Relaxed structures: Na2CdGeSe4

In Na2CdGeSe4, one Ge atom in 4 was replaced by Ga or Sb. All runs used one cell of 32 atoms, in which the atoms and the lattice relaxed.

Na2CdGeSe4 (I-4), relaxed in HSE06:
{"group": "I-4", "cell": {"a": 6.646, "c": 10.532}, "sites": [["Cd", "2a", 0, 0, 0], ["Ge", "2d", 0, 0.5, 0.75], ["Na", "2b", 0, 0, 0.5], ["Na", "2c", 0, 0.5, 0.25], ["Se", "8g", 0.2005, 0.723, 0.8701]]}

Ga substituting for Ge in Na2CdGeSe4 (I-4), 1 in 4, relaxed in r2SCAN:
{"group": "I-4", "cell": {"a": 9.611, "c": 19.624}, "sites": [["Cd", "8g", 0.2463, 0.7479, 0.8763], ["Ga", "2b", 0, 0, 0.5], ["Ge", "2a", 0, 0, 0], ["Ge", "2c", 0, 0.5, 0.25], ["Ge", "2d", 0, 0.5, 0.75], ["Na", "4e", 0, 0, 0.2557], ["Na", "4f", 0, 0.5, 0.0001], ["Na", "8g", 0.2457, 0.7509, 0.6233], ["Se", "8g", 0.0088, 0.7133, 0.8098], ["Se", "8g", 0.0095, 0.209, 0.0629], ["Se", "8g", 0.0126, 0.7089, 0.3132], ["Se", "8g", 0.0133, 0.2172, 0.5603]]}

Ga substituting for Ge in Na2CdGeSe4 (I-4), 1 in 4, relaxed in PBEsol:
{"group": "I-4", "cell": {"a": 9.682, "c": 18.821}, "sites": [["Cd", "8g", 0.2458, 0.7482, 0.8765], ["Ga", "2b", 0, 0, 0.5], ["Ge", "2a", 0, 0, 0], ["Ge", "2c", 0, 0.5, 0.25], ["Ge", "2d", 0, 0.5, 0.75], ["Na", "4e", 0, 0, 0.2588], ["Na", "4f", 0, 0.5, 0.0006], ["Na", "8g", 0.2457, 0.7503, 0.6235], ["Se", "8g", 0.01, 0.7142, 0.8104], ["Se", "8g", 0.0103, 0.2092, 0.0643], ["Se", "8g", 0.0136, 0.7083, 0.3152], ["Se", "8g", 0.0141, 0.217, 0.5612]]}

Ga substituting for Ge in Na2CdGeSe4 (I-4), 1 in 4, relaxed in HSE06:
{"group": "I-4", "cell": {"a": 9.475, "c": 20.643}, "sites": [["Cd", "8g", 0.2463, 0.7482, 0.3763], ["Ga", "2a", 0, 0, 0], ["Ge", "2b", 0, 0, 0.5], ["Ge", "2c", 0, 0.5, 0.25], ["Ge", "2d", 0, 0.5, 0.75], ["Na", "4e", 0, 0, 0.2472], ["Na", "4f", 0, 0.5, 0.0014], ["Na", "8g", 0.2455, 0.7519, 0.1239], ["Se", "8g", 0.0091, 0.7131, 0.3091], ["Se", "8g", 0.0096, 0.2097, 0.5615], ["Se", "8g", 0.014, 0.7102, 0.8111], ["Se", "8g", 0.0141, 0.2177, 0.0596]]}

Sb substituting for Ge in Na2CdGeSe4 (I-4), 1 in 4, spin-polarized, relaxed in r2SCAN:
{"group": "I-4", "cell": {"a": 9.514, "c": 20.741}, "sites": [["Cd", "8g", 0.2388, 0.7566, 0.8717], ["Ge", "2a", 0, 0, 0], ["Ge", "2c", 0, 0.5, 0.25], ["Ge", "2d", 0, 0.5, 0.75], ["Na", "4e", 0, 0, 0.2619], ["Na", "4f", 0, 0.5, 0.0038], ["Na", "8g", 0.2458, 0.7523, 0.1285], ["Sb", "2b", 0, 0, 0.5], ["Se", "8g", 0.0069, 0.7179, 0.8049], ["Se", "8g", 0.0099, 0.2103, 0.0605], ["Se", "8g", 0.0127, 0.2321, 0.5681], ["Se", "8g", 0.0151, 0.7073, 0.3126]]}

Sb substituting for Ge in Na2CdGeSe4 (I-4), 1 in 4, spin-polarized, relaxed in PBEsol:
{"group": "I-4", "cell": {"a": 9.548, "c": 20.209}, "sites": [["Cd", "8g", 0.2386, 0.7567, 0.8717], ["Ge", "2a", 0, 0, 0], ["Ge", "2c", 0, 0.5, 0.25], ["Ge", "2d", 0, 0.5, 0.75], ["Na", "4e", 0, 0, 0.2638], ["Na", "4f", 0, 0.5, 0.0023], ["Na", "8g", 0.2449, 0.752, 0.1289], ["Sb", "2b", 0, 0, 0.5], ["Se", "8g", 0.0077, 0.7186, 0.8053], ["Se", "8g", 0.0111, 0.2113, 0.0609], ["Se", "8g", 0.0132, 0.2311, 0.5697], ["Se", "8g", 0.0166, 0.7075, 0.3136]]}

Sb substituting for Ge in Na2CdGeSe4 (I-4), 1 in 4, spin-polarized, relaxed in HSE06:
{"group": "I-4", "cell": {"a": 9.417, "c": 21.512}, "sites": [["Cd", "8g", 0.2388, 0.7567, 0.8717], ["Ge", "2a", 0, 0, 0], ["Ge", "2c", 0, 0.5, 0.25], ["Ge", "2d", 0, 0.5, 0.75], ["Na", "4e", 0, 0, 0.2593], ["Na", "4f", 0, 0.5, 0.0011], ["Na", "8g", 0.245, 0.7511, 0.1281], ["Sb", "2b", 0, 0, 0.5], ["Se", "8g", 0.0066, 0.7171, 0.8051], ["Se", "8g", 0.0112, 0.2108, 0.0595], ["Se", "8g", 0.0132, 0.2309, 0.5674], ["Se", "8g", 0.0162, 0.708, 0.3111]]}
